Relaxed structures from a DFT study of N on O's site next to a vacancy of In in InGaZnO4 (P2/m); Ga and Zn ordered in rows

They can include metastable forms, forms that only their symmetry keeps from distorting, and reference structures, such as a clean host or a free molecule. Many lattices were held, and may come from another functional. Learned potentials proposed many of the starting structures, and made any amorphous part.

A supercell with the defect (12 Ga, 11 In, 1 N, 47 O and 12 Zn atoms, charge +2), relaxed in r2SCAN:
83
Lattice="1.6403 4.7527 -8.5799 1.5974 -6.6892 -8.6074 -9.9304 5.6838 -0.0275" pbc="T T T"
Ga -1.763 0.895 -17.101
O -0.116 -0.042 -16.912
O -5.01 2.755 -16.946
O -1.773 0.889 -15.007
Ga -5.063 2.807 -14.978
O -6.639 3.793 -14.98
Zn -0.068 -0.077 -14.612
O 1.385 -2.924 -12.82
O -3.318 -0.088 -12.731
O -5.095 3.179 -12.745
O -0.014 -0.016 -12.636
O -1.708 2.829 -12.56
N -5.863 4.063 -12.269
In -5.028 0.808 -11.719
In 0.081 -1.935 -11.554
In -1.687 0.894 -11.591
In 1.512 0.898 -11.459
In -3.322 -1.916 -11.439
In -3.164 3.763 -11.235
O -5.413 4.538 -11.183
O -6.572 7.39 -10.833
O -6.611 1.772 -10.741
O 0.024 -3.881 -10.586
O -3.455 1.75 -10.637
O -5.057 -0.997 -10.48
O -1.649 -0.988 -10.545
O 1.517 -0.895 -10.373
O -0.06 1.937 -10.427
O -1.448 4.793 -10.449
Ga -6.628 1.887 -8.956
O -3.382 3.881 -8.923
Zn -6.618 7.518 -8.841
Zn -0.056 -3.841 -8.666
Ga -5.036 -0.97 -8.569
Zn -1.697 -0.992 -8.569
Zn -3.418 1.876 -8.606
Ga 1.595 -0.988 -8.508
Ga -0.054 1.891 -8.489
Ga -1.713 4.755 -8.532
O -3.439 -1.965 -8.397
Zn -5.03 4.69 -8.37
O -8.153 0.994 -8.302
O -6.687 3.639 -8.287
O -0.075 3.801 -8.261
O -8.295 6.633 -8.331
O -0.01 -1.958 -8.155
O -5.169 0.93 -8.246
O -1.709 0.971 -8.226
O -4.997 6.634 -8.228
O -0.072 1.826 -6.452
O -1.917 4.674 -6.54
O -5.087 -1.023 -6.438
Ga -8.266 0.887 -6.407
O -8.333 4.665 -6.443
O -1.66 -0.977 -6.277
O -3.366 1.97 -6.35
O -4.903 4.723 -6.324
O 0.066 -3.898 -6.197
Ga -0.021 -1.968 -6.102
Ga -1.699 0.937 -6.133
Zn -0.076 3.809 -6.086
Zn -8.269 6.634 -6.117
O -6.543 7.688 -6.066
Zn -3.38 -1.938 -5.961
Zn -6.669 3.734 -6.016
Ga -4.957 6.652 -6.04
Zn -5.02 0.881 -5.945
Ga -3.352 3.769 -5.819
O -6.844 1.729 -5.599
O 0.002 -2.007 -4.154
O -1.693 0.942 -4.216
O -8.242 6.59 -4.157
O -6.511 3.974 -4.053
O -3.349 3.783 -3.99
O -4.872 0.806 -3.895
In -6.48 2.015 -3.295
In 0.043 1.969 -3.2
In -1.616 -0.956 -3.126
In -8.282 4.723 -3.108
In -3.228 1.891 -2.938
O 0.016 -0.004 -2.09
O -4.992 2.784 -1.867
Zn -0.039 0.001 -0.16

A supercell with the defect (12 Ga, 11 In, 1 N, 47 O and 12 Zn atoms, charge +2), relaxed in HSE06:
83
Lattice="1.6403 4.7527 -8.5799 1.5974 -6.6892 -8.6074 -9.9304 5.6838 -0.0275" pbc="T T T"
Ga -1.765 0.894 -17.113
O -5.008 2.763 -16.953
O -0.126 -0.044 -16.919
O -1.781 0.886 -15
Ga -5.059 2.807 -14.992
O -6.626 3.797 -14.964
Zn -0.07 -0.073 -14.604
O 1.352 -2.942 -12.817
O -3.333 -0.077 -12.726
O -5.087 3.181 -12.725
O -0.013 -0.008 -12.624
O -1.702 2.832 -12.55
N -5.845 4.046 -12.245
In -5.031 0.794 -11.681
In 0.078 -1.933 -11.555
In -1.691 0.896 -11.598
In -3.321 -1.916 -11.458
In 1.498 0.907 -11.441
In -3.15 3.767 -11.233
O -5.395 4.531 -11.181
O -6.576 7.386 -10.848
O -6.62 1.747 -10.723
O 0.015 -3.877 -10.591
O -1.658 -0.987 -10.564
O -3.451 1.759 -10.649
O -5.05 -1.015 -10.485
O -1.448 4.799 -10.453
O 1.497 -0.887 -10.374
O -0.069 1.941 -10.428
Ga -6.632 1.883 -8.946
O -3.37 3.88 -8.921
Zn -6.618 7.515 -8.843
Zn -0.062 -3.835 -8.67
Ga -5.033 -0.978 -8.578
Zn -1.699 -0.992 -8.582
Zn -3.412 1.873 -8.612
Ga 1.589 -0.989 -8.516
Ga -0.059 1.891 -8.49
Ga -1.711 4.758 -8.534
O -3.444 -1.972 -8.395
Zn -5.023 4.69 -8.363
O -5.166 0.92 -8.269
O -8.154 0.991 -8.297
O -6.693 3.637 -8.298
O -0.079 3.799 -8.267
O -8.306 6.629 -8.344
O -4.986 6.636 -8.25
O -0.009 -1.952 -8.156
O -1.704 0.969 -8.226
O -0.075 1.824 -6.453
O -1.917 4.676 -6.539
O -5.093 -1.025 -6.438
Ga -8.266 0.887 -6.409
O -8.339 4.664 -6.44
O -1.653 -0.973 -6.267
O -3.359 1.971 -6.339
O -4.896 4.732 -6.318
O 0.074 -3.893 -6.197
Ga -0.02 -1.965 -6.097
Ga -1.693 0.937 -6.125
Zn -0.072 3.807 -6.08
Zn -8.272 6.634 -6.109
O -6.54 7.69 -6.102
Zn -3.379 -1.937 -5.957
Zn -6.672 3.736 -6.015
Ga -4.958 6.66 -6.03
Zn -5.019 0.876 -5.931
Ga -3.344 3.771 -5.821
O -6.846 1.727 -5.607
O -1.692 0.94 -4.21
O -0.004 -2.005 -4.149
O -8.235 6.599 -4.143
O -3.354 3.781 -3.999
O -6.518 3.971 -4.048
O -4.878 0.815 -3.878
In -6.475 2.026 -3.288
In 0.04 1.97 -3.196
In -1.616 -0.953 -3.125
In -8.286 4.722 -3.121
In -3.226 1.895 -2.943
O 0.018 -0.009 -2.105
O -4.984 2.796 -1.88
Zn -0.039 -0.001 -0.174

A supercell with the defect (12 Ga, 11 In, 1 N, 47 O and 12 Zn atoms, charge +2), relaxed in PBEsol:
83
Lattice="1.6403 4.7527 -8.5799 1.5974 -6.6892 -8.6074 -9.9304 5.6838 -0.0275" pbc="T T T"
Ga -1.762 0.895 -17.101
O -0.113 -0.041 -16.904
O -5.01 2.75 -16.949
O -1.77 0.892 -15.004
Ga -5.063 2.804 -14.978
O -6.643 3.791 -14.997
Zn -0.067 -0.077 -14.611
O 1.398 -2.92 -12.816
O -5.088 3.179 -12.763
O -3.318 -0.088 -12.728
O -0.011 -0.015 -12.637
O -1.709 2.831 -12.56
N -5.86 4.07 -12.298
In -5.028 0.802 -11.711
In 0.081 -1.934 -11.557
In -1.687 0.895 -11.593
In 1.51 0.901 -11.451
In -3.321 -1.917 -11.44
In -3.171 3.764 -11.237
O -5.42 4.547 -11.206
O -6.571 7.394 -10.827
O -6.609 1.781 -10.743
O 0.023 -3.879 -10.587
O -3.454 1.749 -10.633
O -5.056 -1.003 -10.48
O -1.646 -0.987 -10.545
O 1.52 -0.897 -10.376
O -0.065 1.939 -10.426
O -1.454 4.794 -10.449
Ga -6.625 1.885 -8.957
O -3.383 3.876 -8.925
Zn -6.617 7.515 -8.839
Zn -0.055 -3.84 -8.668
Ga -5.034 -0.975 -8.569
Zn -1.696 -0.993 -8.57
Zn -3.417 1.875 -8.605
Ga 1.593 -0.988 -8.512
Ga -0.056 1.891 -8.488
Ga -1.716 4.756 -8.532
O -3.434 -1.966 -8.395
Zn -5.024 4.687 -8.359
O -8.156 0.995 -8.307
O -6.683 3.64 -8.287
O -0.078 3.802 -8.254
O -8.293 6.635 -8.327
O -0.013 -1.96 -8.155
O -5.165 0.929 -8.243
O -1.711 0.966 -8.222
O -4.998 6.632 -8.223
O -0.07 1.826 -6.45
O -1.917 4.676 -6.535
O -5.084 -1.024 -6.441
Ga -8.265 0.886 -6.407
O -3.369 1.967 -6.354
O -8.333 4.666 -6.446
O -1.662 -0.982 -6.277
O -4.907 4.721 -6.32
O 0.066 -3.901 -6.194
Ga -0.02 -1.97 -6.1
Ga -1.697 0.934 -6.131
Zn -0.081 3.807 -6.083
Zn -8.271 6.633 -6.115
O -6.549 7.685 -6.06
Zn -3.38 -1.937 -5.957
Zn -5.024 0.881 -5.952
Zn -6.673 3.733 -6.02
Ga -4.957 6.656 -6.037
Ga -3.353 3.766 -5.819
O -6.84 1.733 -5.605
O -1.692 0.941 -4.213
O -8.245 6.589 -4.155
O 0.002 -2.008 -4.15
O -6.514 3.977 -4.057
O -3.345 3.785 -3.99
O -4.873 0.808 -3.904
In -6.48 2.02 -3.296
In 0.043 1.968 -3.195
In -1.617 -0.956 -3.123
In -8.284 4.721 -3.103
In -3.23 1.892 -2.942
O 0.014 -0.001 -2.084
O -4.989 2.784 -1.869
Zn -0.038 -0.001 -0.153

A supercell with the defect (12 Ga, 11 In, 1 N, 47 O and 12 Zn atoms, charge +2), relaxed in RPBE:
83
Lattice="1.6403 4.7527 -8.5799 1.5974 -6.6892 -8.6074 -9.9304 5.6838 -0.0275" pbc="T T T"
Ga -1.767 0.893 -17.096
O -0.111 -0.045 -16.903
O -5.02 2.746 -16.945
O -1.768 0.891 -15.004
Ga -5.071 2.809 -14.961
O -6.654 3.788 -14.98
Zn -0.067 -0.089 -14.616
O 1.469 -2.877 -12.793
O -3.293 -0.106 -12.725
O -5.117 3.221 -12.739
O -0.015 -0.029 -12.644
O -1.716 2.827 -12.558
N -5.907 4.104 -12.261
In -5.025 0.817 -11.765
In -1.679 0.893 -11.579
In 0.092 -1.939 -11.55
In 1.534 0.878 -11.495
In -3.319 -1.916 -11.411
In -3.187 3.76 -11.237
O -5.47 4.562 -11.147
O -6.597 1.814 -10.769
O -6.566 7.39 -10.839
O 0.034 -3.888 -10.587
O -3.466 1.738 -10.634
O -5.068 -0.982 -10.483
O -1.627 -0.994 -10.53
O -1.445 4.786 -10.451
O 1.577 -0.917 -10.395
O -0.04 1.928 -10.437
Ga -6.626 1.883 -8.98
O -3.395 3.882 -8.939
Zn -6.627 7.523 -8.859
Zn -0.049 -3.856 -8.663
Ga -5.045 -0.97 -8.571
Zn -1.696 -0.995 -8.554
Zn -3.433 1.878 -8.603
Ga 1.599 -0.993 -8.526
Ga -0.054 1.892 -8.499
Ga -1.72 4.747 -8.536
O -3.442 -1.964 -8.411
Zn -5.048 4.699 -8.405
O -8.15 0.994 -8.303
O -6.687 3.628 -8.285
O -0.077 3.8 -8.263
O -8.292 6.632 -8.325
O -0.006 -1.968 -8.163
O -5.182 0.931 -8.225
O -1.714 0.974 -8.239
O -5.014 6.641 -8.219
O -1.921 4.661 -6.533
O -5.087 -1.029 -6.429
Ga -8.266 0.881 -6.392
O -0.072 1.832 -6.441
O -3.376 1.968 -6.359
O -8.328 4.664 -6.441
O -1.663 -0.983 -6.278
O -4.909 4.718 -6.336
O 0.068 -3.908 -6.161
Ga -0.014 -1.971 -6.1
Ga -1.702 0.938 -6.135
Zn -0.09 3.81 -6.071
Zn -8.265 6.633 -6.13
Zn -3.384 -1.939 -5.951
Zn -5.03 0.884 -5.956
Zn -6.664 3.721 -6.03
Ga -4.955 6.647 -6.036
O -6.543 7.698 -5.99
Ga -3.366 3.765 -5.814
O -6.851 1.728 -5.577
O 0.009 -2.012 -4.154
O -1.693 0.948 -4.218
O -8.254 6.579 -4.167
O -6.495 3.984 -4.059
O -3.337 3.785 -3.983
O -4.869 0.792 -3.906
In -6.479 2.011 -3.302
In 0.049 1.972 -3.208
In -1.613 -0.961 -3.129
In -8.277 4.72 -3.104
In -3.23 1.887 -2.937
O 0.017 0.006 -2.089
O -4.994 2.766 -1.862
Zn -0.044 0.005 -0.156
